Relaxed structures from a DFT study of the reaction Si-CH3 + HF → Si-F + CH4 of one molecule with one Si-CH3 bond in hydrogenated amorphous silicon carbonitride (SiCN:H) with 39% H (modelled as Si36N22C28H54)

They can include metastable forms, forms that only their symmetry keeps from distorting, and reference structures, such as a clean host or a free molecule. Many lattices were held, and may come from another functional. Learned potentials proposed many of the starting structures, and made any amorphous part.

A cell of the film with the gas or its products, at a minimum along the reaction's path (28 C, 1 F, 55 H, 22 N and 36 Si atoms), relaxed in r2SCAN+rVV10:
142
Lattice="11.5422 -0.4428 -0.017 -0.4551 11.1188 -0.7802 -0.0184 -0.7588 11.5805" pbc="T T T"
C 0.692 2.044 -0.138
Si 5.488 7.404 -0.059
H 0.433 0.987 0.005
Si 1.525 5.232 0.01
Si 2.547 2.306 0.075
N 11.343 4.284 0.122
Si 4.765 4.499 0.238
H 3.009 7.892 0.191
H 4.481 0.849 0.332
N 5.653 3.053 0.549
H 6.095 8.638 0.514
H 1.555 6.547 0.708
C 2.848 4.078 0.796
H 3.038 0.011 0.894
C 3.576 0.968 0.937
Si 11.222 2.715 0.877
H 9.791 2.316 0.963
C 5.822 5.906 1.044
Si 7.739 5.454 1.078
H 10.791 10.449 1.054
H 8.466 7.724 1.404
H 1.453 0.02 1.916
C 8.561 6.831 2.039
Si 6.278 3.097 2.122
N 7.804 3.987 2.129
H 9.638 6.623 2.057
H 4.538 9.212 2.141
H 0.177 10.289 2.447
C 0.548 -0.002 2.517
C 0.472 3.183 2.546
H 6.996 9.065 2.536
Si 2.219 3.839 2.58
H 2.911 10.27 2.573
Si 4.088 1.308 2.694
H 9.461 1.063 2.897
N 5.918 1.579 2.883
Si 5.548 5.779 2.942
N 5.209 4.095 3.061
H 10.416 4.979 3.14
H -0.092 3.864 3.19
H 1.274 5.887 3.159
N 6.659 8.473 3.295
Si 0.175 1.58 3.447
N 3.153 2.638 3.406
Si 4.942 8.606 3.42
N 2.045 5.33 3.533
N 4.371 6.97 3.522
N 3.631 0.046 3.744
Si 7.821 7.254 3.707
N 10.015 1.061 3.755
Si 8.163 4.383 3.855
H 7.243 10.381 3.946
H 0.01 7.562 4.027
C 9.938 4.98 4.128
H 10.55 9.893 4.22
C 6.921 5.76 4.268
Si 4.337 3.362 4.412
Si 6.551 1.607 4.545
Si 3.167 6.2 4.511
H 0.875 1.641 4.746
H 10.425 4.191 4.717
N 9.062 7.666 4.807
N 4.322 9.535 4.771
C 7.906 2.903 4.942
Si 10.438 6.629 4.887
Si 9.072 1.365 5.15
H 9.159 8.612 5.145
C 7.6 0.233 5.189
C 11.086 9.881 5.173
Si 4.107 0.077 5.382
C 4.11 4.888 5.415
H -0.053 9.33 5.361
C 4.999 1.862 5.492
N 2.629 7.37 5.74
Si 5.835 5.593 5.843
H 0.866 -0.134 5.866
H 6.45 7.971 5.955
Si 4.051 8.407 6.1
H 7.246 0.077 6.215
H 1.045 4.503 6.175
H 7.737 9.554 6.233
H 11.17 1.539 6.266
H 3.057 0.146 6.422
C 5.631 7.389 6.397
C 10.171 1.245 6.642
C 11.05 6.638 6.663
Si 7.905 3.446 6.759
Si 1.373 6.855 6.928
Si 3.306 4.713 7.043
C 1.5 5.015 7.033
H 10.763 7.65 6.995
C 8.433 9.819 7.028
F 1.388 9.602 7.115
Si 5.197 2.636 7.164
Si 10.504 -0.472 7.299
N 9.512 3.955 7.262
C 6.314 4.29 7.254
H 2.309 9.62 7.334
H 7.795 2.119 7.449
H 5.762 7.47 7.479
H 8.638 8.924 7.626
C 4.107 9.523 7.632
H 5.174 9.788 7.637
N 3.638 3.154 7.681
Si 10.022 5.525 7.843
H 7.974 6.753 7.87
Si 10.113 2.454 8.032
H 5.712 1.674 8.18
N 4.091 5.773 8.231
H 4.068 -0.615 8.377
H -0.121 10.209 8.393
H 8.379 -0.575 8.461
N 8.706 6.398 8.482
N 1.879 7.315 8.549
N 0.245 2.857 8.632
H 3.882 9.028 8.579
Si 0.814 4.48 8.693
C 11.382 -0.403 8.946
Si 5.534 5.018 8.903
H 1.381 8.068 9.011
H 3.402 0.876 9.308
C 10.93 5.037 9.349
Si 3.362 3.262 9.382
Si 2.96 6.281 9.446
H 6.243 7.283 9.353
Si 0.855 1.49 9.546
H 10.56 -0.358 9.68
C 9.298 2.388 9.711
H 8.207 2.472 9.722
C 2.748 1.595 9.805
C 2.165 4.633 9.875
C 6.368 6.344 9.919
H -0.203 6.353 9.891
N 4.859 3.858 10.076
Si 8.186 6.22 10.129
H 9.57 1.469 10.243
Si 10.032 3.93 10.568
H 3.871 8.19 10.689
H 8.721 7.392 10.881
C 3.717 7.128 10.95
N 8.568 4.777 11.095
H 6.135 1.908 11.335

A cell of the film with the gas or its products, at a minimum along the reaction's path (28 C, 1 F, 55 H, 22 N and 36 Si atoms), relaxed in r2SCAN+rVV10:
142
Lattice="11.5422 -0.4428 -0.017 -0.4551 11.1188 -0.7802 -0.0184 -0.7588 11.5805" pbc="T T T"
C 0.685 2.057 -0.133
Si 5.485 7.423 -0.072
H 0.43 0.999 0.011
Si 1.513 5.248 0
Si 2.54 2.323 0.07
N 11.332 4.295 0.108
Si 4.757 4.521 0.228
H 3.002 7.907 0.17
H 4.471 0.865 0.325
N 5.642 3.074 0.536
H 6.088 8.658 0.499
H 1.535 6.569 0.69
C 2.836 4.102 0.789
H 3.027 0.032 0.882
C 3.569 0.986 0.932
Si 11.215 2.728 0.876
H 9.782 2.333 0.961
C 5.817 5.924 1.031
H 10.783 10.458 1.029
Si 7.731 5.464 1.059
H 8.455 7.737 1.378
H 1.447 0.012 1.901
H 9.633 6.641 2.029
C 8.554 6.845 2.013
Si 6.271 3.111 2.108
N 7.8 4 2.11
H 4.531 9.225 2.134
H 0.157 10.289 2.426
C 0.539 0 2.495
C 0.465 3.195 2.547
H 6.982 9.077 2.515
Si 2.211 3.86 2.579
H 2.911 10.286 2.572
Si 4.079 1.321 2.69
H 9.457 1.015 2.888
N 5.91 1.595 2.871
Si 5.546 5.796 2.93
N 5.208 4.113 3.05
H 10.417 4.998 3.117
H -0.1 3.868 3.199
H 1.275 5.912 3.159
N 6.653 8.486 3.278
Si 0.172 1.578 3.434
N 3.149 2.657 3.399
Si 4.935 8.621 3.416
N 2.041 5.35 3.537
N 4.367 6.983 3.51
N 3.621 0.064 3.745
N 10.013 1.045 3.744
Si 7.822 7.273 3.683
Si 8.164 4.396 3.835
H 7.232 10.393 3.927
H 0.031 7.582 4.025
C 9.938 5.003 4.105
C 6.928 5.775 4.25
H 10.785 9.795 4.283
Si 4.338 3.377 4.402
Si 6.546 1.62 4.533
Si 3.174 6.22 4.509
H 0.873 1.625 4.732
H 10.427 4.218 4.698
N 9.081 7.704 4.761
N 4.313 9.546 4.762
C 7.91 2.914 4.924
Si 10.441 6.652 4.86
Si 9.069 1.364 5.135
H 9.184 8.655 5.084
C 7.592 0.243 5.176
C -0.316 10.32 5.296
Si 4.099 0.086 5.385
C 4.113 4.903 5.404
C 4.998 1.878 5.484
H 0.123 9.367 5.581
Si 5.841 5.607 5.827
N 2.637 7.383 5.76
H 6.458 7.976 5.921
H 0.976 -0.096 6.005
Si 4.068 8.452 6.13
H 7.237 0.081 6.2
H 11.17 1.549 6.248
H 1.048 4.453 6.161
H 7.763 9.551 6.188
H 3.062 0.152 6.437
C 5.642 7.395 6.372
C 10.175 1.243 6.623
C 11.043 6.635 6.645
Si 7.901 3.452 6.741
Si 1.361 6.819 6.87
Si 3.308 4.723 7.026
C 1.491 4.993 7.009
H 10.775 7.65 6.984
C 8.454 9.807 6.989
Si 5.199 2.647 7.156
N 9.511 3.953 7.248
C 6.313 4.303 7.242
Si 10.526 -0.466 7.301
H 7.791 2.125 7.428
H 5.79 7.486 7.451
H 8.656 8.906 7.58
F 1.599 9.621 7.572
C 4.239 9.557 7.629
H 5.306 9.82 7.615
N 3.643 3.174 7.674
Si 10.008 5.524 7.823
H 7.969 6.765 7.851
Si 10.106 2.447 8.018
H 1.887 8.803 8.082
H 5.715 1.694 8.177
N 4.083 5.806 8.208
H 4.107 -0.648 8.349
H 8.392 -0.596 8.427
H -0.107 10.235 8.368
N 8.698 6.401 8.46
N 1.84 7.359 8.533
N 0.234 2.86 8.627
H 4.03 9.069 8.585
Si 0.805 4.473 8.678
Si 5.53 5.04 8.886
C 11.363 -0.386 8.96
H 0.994 7.533 9.08
H 3.362 0.869 9.303
C 10.919 5.039 9.332
H 6.241 7.306 9.339
Si 3.356 3.274 9.372
Si 2.969 6.291 9.432
Si 0.846 1.494 9.552
H 10.547 -0.368 9.699
C 9.286 2.383 9.695
H 8.194 2.468 9.705
C 2.739 1.615 9.801
C 2.152 4.658 9.859
H -0.251 6.339 9.927
C 6.363 6.365 9.903
N 4.846 3.889 10.065
Si 8.18 6.227 10.109
H 9.558 1.466 10.228
Si 10.017 3.925 10.552
H 3.863 8.206 10.666
C 3.713 7.146 10.931
H 8.73 7.396 10.857
N 8.558 4.781 11.073
H 6.103 1.907 11.321

A cell of the film with the gas or its products, at a minimum along the reaction's path (28 C, 1 F, 55 H, 22 N and 36 Si atoms), relaxed in r2SCAN+rVV10:
142
Lattice="11.5422 -0.4428 -0.017 -0.4551 11.1188 -0.7802 -0.0184 -0.7588 11.5805" pbc="T T T"
Si 1.378 5.219 -0.071
Si 5.332 7.397 -0.135
Si 2.401 2.278 -0.016
N 11.206 4.237 0.015
H 2.858 7.977 0.064
Si 4.617 4.484 0.166
H 4.312 0.812 0.278
N 5.488 3.032 0.487
H 5.936 8.613 0.47
H 6.702 0.09 0.588
H 1.397 6.528 0.641
Si 11.083 2.648 0.723
C 2.683 4.053 0.715
H 2.869 -0.012 0.845
H 9.647 2.261 0.823
C 3.408 0.944 0.881
H 10.567 10.429 0.885
Si 7.579 5.428 1.007
C 5.659 5.891 0.974
H 8.28 7.712 1.331
H 1.231 -0.028 1.742
H 9.468 6.631 1.988
C 8.387 6.821 1.968
Si 6.113 3.075 2.06
N 7.637 3.971 2.068
H 4.361 9.22 2.075
C 0.33 -0.05 2.348
H -0.05 10.222 2.256
C 0.31 3.118 2.407
Si 2.046 3.804 2.49
H 6.816 9.075 2.486
H 2.728 10.264 2.526
Si 3.916 1.293 2.637
H 9.262 1.062 2.804
N 5.754 1.557 2.83
Si 5.379 5.767 2.871
H 11.253 3.361 2.999
N 5.05 4.081 2.995
H 10.234 4.959 3.053
H 1.085 5.848 3.069
N 6.477 8.468 3.232
Si -0.012 1.521 3.308
N 2.99 2.631 3.341
Si 4.76 8.599 3.349
N 1.857 5.29 3.441
N 4.189 6.958 3.442
Si 7.642 7.25 3.637
N 3.437 0.044 3.694
N 9.833 1.026 3.651
Si 7.99 4.368 3.793
H -0.172 7.532 3.929
H 7.081 10.346 3.941
C 9.766 4.962 4.046
H 10.401 9.633 4.023
C 6.744 5.76 4.207
Si 4.176 3.355 4.345
Si 2.975 6.17 4.41
Si 6.393 1.58 4.495
H 0.717 1.569 4.59
H 10.261 4.175 4.63
N 8.888 7.654 4.736
N 4.12 9.525 4.703
Si 10.262 6.611 4.8
C 7.755 2.875 4.875
C 10.998 9.784 4.922
Si 8.932 1.33 5.075
C 7.451 0.209 5.165
H 8.935 8.563 5.173
H -0.075 9.282 5.221
Si 3.92 0.077 5.332
C 3.941 4.891 5.339
C 4.837 1.853 5.431
H 0.738 -0.219 5.467
N 2.4 7.35 5.611
Si 5.657 5.622 5.784
H 6.199 8.048 5.899
Si 3.786 8.384 5.98
H 11.056 1.603 6.121
H 0.894 4.489 6.115
H 7.108 0.076 6.199
C 5.395 7.444 6.345
H 2.88 0.134 6.385
C 10.102 1.216 6.528
H 7.772 9.692 6.46
C 10.88 6.616 6.571
Si 7.76 3.429 6.688
Si 1.194 6.825 6.846
H 10.597 7.623 6.919
Si 3.159 4.71 6.974
C 1.35 5.002 6.973
Si 10.592 -0.496 7.126
Si 5.051 2.635 7.099
C 8.623 9.832 7.132
N 9.379 3.917 7.176
C 6.171 4.299 7.177
F 3.418 9.278 7.27
H 7.649 2.106 7.383
H 5.511 7.538 7.428
N 3.495 3.156 7.611
H 8.841 8.874 7.618
Si 9.874 5.491 7.761
H 7.825 6.727 7.804
H 1.313 -0.395 7.95
Si 10.006 2.415 7.934
H 5.577 1.686 8.117
N 3.954 5.767 8.154
N 8.556 6.356 8.406
H -0.305 10.238 8.401
C 0.393 -0.082 8.465
N 0.138 2.825 8.537
N 1.691 7.318 8.451
Si 0.673 4.457 8.627
H 8.742 -0.596 8.698
H 1.64 8.3 8.706
Si 5.401 5.03 8.832
H 3.316 0.883 9.234
Si 3.248 3.285 9.316
C 10.777 5.005 9.268
Si 2.809 6.304 9.346
H 6.133 7.295 9.294
Si 0.832 1.461 9.396
C 9.194 2.327 9.612
H 8.1 2.363 9.63
C 2.689 1.621 9.745
H 5.873 10.111 9.666
C 2.028 4.649 9.797
H 11.192 5.881 9.784
C 6.236 6.349 9.854
N 4.737 3.877 10.011
H 9.516 1.414 10.128
Si 8.052 6.183 10.059
H 7.399 9.539 10.393
Si 9.884 3.889 10.479
H 3.782 8.203 10.537
C 3.579 7.158 10.836
H 8.626 7.337 10.81
H 7.605 0.159 10.883
N 8.416 4.727 11.022
C 7.115 -0.774 11.17
C 0.518 1.21 11.264
H 5.927 1.827 11.28
H 0.263 0.155 11.426

A cell of the film after the reaction, with the volatile product taken out (27 C, 1 F, 51 H, 22 N and 36 Si atoms), relaxed in r2SCAN+rVV10:
137
Lattice="11.5422 -0.4428 -0.017 -0.4551 11.1188 -0.7802 -0.0184 -0.7588 11.5805" pbc="T T T"
Si 1.378 5.216 -0.073
Si 5.33 7.402 -0.139
Si 2.406 2.277 -0.018
N 11.206 4.234 0.015
H 2.855 7.968 0.064
Si 4.618 4.488 0.165
H 4.323 0.817 0.275
N 5.496 3.037 0.483
H 5.932 8.629 0.454
H 1.397 6.525 0.639
Si 11.085 2.645 0.725
C 2.685 4.052 0.714
H 2.881 -0.013 0.839
H 9.65 2.256 0.826
C 3.417 0.944 0.876
H 10.58 10.429 0.894
Si 7.58 5.434 1.007
C 5.66 5.898 0.973
H 8.282 7.716 1.332
H 1.243 -0.023 1.752
H 9.469 6.635 1.991
C 8.388 6.824 1.969
Si 6.116 3.078 2.058
N 7.638 3.975 2.068
H 4.357 9.214 2.073
H -0.036 10.224 2.266
C 0.342 -0.048 2.358
C 0.312 3.118 2.408
Si 2.048 3.803 2.488
H 6.812 9.073 2.482
H 2.732 10.264 2.521
Si 3.922 1.293 2.633
H 9.27 1.057 2.809
N 5.758 1.56 2.826
Si 5.379 5.769 2.87
H 11.256 3.363 2.999
N 5.049 4.083 2.991
H 10.233 4.961 3.053
H 1.085 5.845 3.068
N 6.474 8.468 3.23
Si -0.005 1.524 3.315
N 2.993 2.629 3.337
Si 4.757 8.598 3.348
N 1.857 5.289 3.44
N 4.187 6.957 3.442
Si 7.641 7.251 3.637
N 3.443 0.043 3.689
N 9.84 1.026 3.656
Si 7.99 4.37 3.793
H -0.174 7.534 3.931
H 7.082 10.346 3.936
C 9.766 4.964 4.046
H 10.396 9.635 4.027
C 6.744 5.761 4.207
Si 4.177 3.355 4.342
Si 2.974 6.169 4.409
Si 6.395 1.581 4.492
H 0.721 1.578 4.597
H 10.261 4.177 4.63
N 8.886 7.655 4.738
N 4.117 9.525 4.701
Si 10.261 6.613 4.801
C 7.756 2.876 4.874
C 10.993 9.784 4.926
Si 8.933 1.329 5.077
C 7.452 0.209 5.161
H 8.932 8.563 5.177
H -0.077 9.282 5.222
Si 3.92 0.077 5.329
C 3.94 4.889 5.337
C 4.838 1.853 5.428
H 0.731 -0.216 5.473
N 2.397 7.348 5.609
Si 5.655 5.623 5.783
H 6.195 8.049 5.899
Si 3.781 8.384 5.978
H 11.054 1.598 6.128
H 0.892 4.486 6.114
H 7.107 0.074 6.195
C 5.391 7.444 6.344
H 2.877 0.136 6.378
C 10.098 1.212 6.534
H 7.769 9.689 6.469
C 10.879 6.614 6.572
Si 7.759 3.429 6.687
Si 1.192 6.822 6.845
H 10.596 7.621 6.922
Si 3.157 4.708 6.971
C 1.348 4.999 6.972
Si 10.587 -0.498 7.133
Si 5.05 2.636 7.096
C 8.621 9.826 7.141
N 9.378 3.914 7.178
C 6.17 4.299 7.175
F 3.407 9.279 7.266
H 7.645 2.106 7.381
H 5.505 7.537 7.427
N 3.495 3.155 7.609
H 8.842 8.866 7.619
Si 9.873 5.488 7.762
H 7.825 6.724 7.801
Si 10.002 2.412 7.939
H 1.309 -0.402 7.955
H 5.577 1.687 8.114
N 3.951 5.765 8.152
N 8.555 6.354 8.405
N 1.689 7.315 8.45
H -0.308 10.237 8.409
C 0.39 -0.086 8.47
N 0.134 2.822 8.54
Si 0.671 4.453 8.627
H 8.741 -0.606 8.712
H 1.638 8.297 8.704
Si 5.4 5.03 8.829
H 3.315 0.882 9.229
Si 3.248 3.284 9.315
C 10.777 5.002 9.268
Si 2.806 6.301 9.344
H 6.133 7.294 9.289
Si 0.832 1.458 9.397
C 9.187 2.327 9.615
H 8.093 2.37 9.63
C 2.689 1.619 9.743
C 2.027 4.646 9.796
H 11.192 5.878 9.785
C 6.235 6.35 9.85
N 4.736 3.878 10.009
H 9.499 1.412 10.134
Si 8.052 6.186 10.058
Si 9.883 3.887 10.48
H 3.77 8.201 10.536
C 3.575 7.156 10.835
H 8.62 7.344 10.806
N 8.417 4.731 11.023
C 0.522 1.208 11.267
H 5.962 1.867 11.272
H 0.271 0.152 11.43

A cell of the film after the reaction, with the volatile product taken out (27 C, 1 F, 51 H, 22 N and 36 Si atoms), relaxed in r2SCAN+rVV10:
137
Lattice="11.5422 -0.4428 -0.017 -0.4551 11.1188 -0.7802 -0.0184 -0.7588 11.5805" pbc="T T T"
Si 5.357 7.401 -0.105
Si 2.432 2.278 0.016
N 11.232 4.231 0.047
Si 1.404 5.216 -0.039
H 2.881 7.963 0.099
Si 4.644 4.488 0.199
H 4.347 0.816 0.31
N 5.52 3.035 0.517
H 5.958 8.628 0.489
C 2.711 4.052 0.747
H 1.421 6.525 0.674
Si 11.111 2.641 0.755
H 2.904 -0.013 0.873
C 3.441 0.944 0.911
H 9.677 2.252 0.856
H 10.61 10.433 0.921
Si 7.606 5.433 1.042
C 5.687 5.898 1.008
H 8.309 7.714 1.368
H 1.273 -0.024 1.789
H 9.495 6.634 2.026
C 8.414 6.823 2.005
Si 6.141 3.077 2.092
N 7.664 3.974 2.102
H 4.381 9.214 2.107
H -0.016 10.223 2.297
C 0.368 -0.047 2.39
C 0.338 3.117 2.438
Si 2.073 3.803 2.522
H 6.835 9.068 2.513
H 2.743 10.267 2.558
Si 3.946 1.292 2.667
H 9.295 1.064 2.841
N 5.783 1.558 2.86
Si 5.404 5.768 2.904
H 11.28 3.362 3.027
N 5.074 4.082 3.025
H 10.259 4.961 3.087
H 1.108 5.843 3.106
Si 0.02 1.525 3.347
N 6.498 8.466 3.263
N 3.018 2.629 3.37
Si 4.781 8.597 3.382
N 1.883 5.288 3.474
N 4.212 6.956 3.476
N 3.468 0.043 3.724
N 9.865 1.027 3.688
Si 7.666 7.25 3.672
Si 8.016 4.368 3.827
H -0.15 7.533 3.963
H 7.109 10.344 3.969
C 9.791 4.963 4.079
H 10.413 9.625 4.057
C 6.769 5.76 4.241
Si 4.202 3.354 4.376
Si 2.999 6.168 4.444
Si 6.421 1.579 4.525
H 0.746 1.58 4.63
H 10.287 4.176 4.664
N 4.142 9.523 4.736
Si 10.285 6.612 4.835
N 8.91 7.654 4.774
C 7.782 2.874 4.907
C 11.018 9.78 4.95
Si 8.959 1.327 5.11
C 7.478 0.207 5.194
H 8.943 8.552 5.234
H -0.052 9.279 5.249
Si 3.947 0.076 5.363
C 3.966 4.888 5.37
H 0.754 -0.222 5.487
C 4.864 1.852 5.462
N 2.424 7.347 5.644
Si 5.682 5.621 5.817
H 6.223 8.048 5.931
Si 3.809 8.381 6.012
H 0.918 4.485 6.149
H 7.132 0.072 6.227
H 11.079 1.601 6.159
H 2.904 0.136 6.413
C 5.419 7.443 6.378
H 7.791 9.728 6.54
C 10.125 1.211 6.566
C 10.905 6.612 6.605
Si 7.786 3.427 6.72
Si 1.218 6.821 6.88
Si 3.184 4.708 7.006
C 1.375 4.998 7.006
H 10.624 7.619 6.957
Si 5.077 2.635 7.13
Si 10.623 -0.499 7.161
N 9.406 3.912 7.21
C 6.198 4.298 7.209
C 8.667 9.824 7.187
F 3.439 9.276 7.302
H 7.671 2.104 7.414
H 5.535 7.538 7.461
N 3.522 3.155 7.644
H 8.884 8.844 7.626
Si 9.899 5.487 7.795
H 7.85 6.719 7.836
H 1.359 -0.361 7.951
Si 10.03 2.41 7.972
H 5.604 1.686 8.147
N 3.98 5.764 8.186
N 8.582 6.352 8.439
H -0.231 10.222 8.408
C 0.438 -0.08 8.484
N 1.717 7.317 8.483
N 0.162 2.822 8.573
Si 0.698 4.452 8.661
H 1.705 8.306 8.716
H 8.828 -0.632 8.794
Si 5.429 5.03 8.864
H 3.344 0.884 9.264
Si 3.276 3.286 9.349
C 10.803 5.001 9.302
H 6.162 7.295 9.325
Si 0.862 1.458 9.428
Si 2.834 6.301 9.378
C 9.213 2.327 9.647
H 8.119 2.372 9.659
C 2.719 1.622 9.778
C 2.053 4.647 9.83
H 11.218 5.878 9.817
C 6.263 6.35 9.885
N 4.764 3.879 10.044
Si 8.08 6.185 10.093
H 9.522 1.412 10.169
Si 9.909 3.887 10.513
H 3.794 8.202 10.575
H 8.648 7.343 10.841
C 3.601 7.155 10.87
N 8.444 4.73 11.057
C 0.549 1.204 11.297
H 5.985 1.865 11.306
H 0.298 0.148 11.46
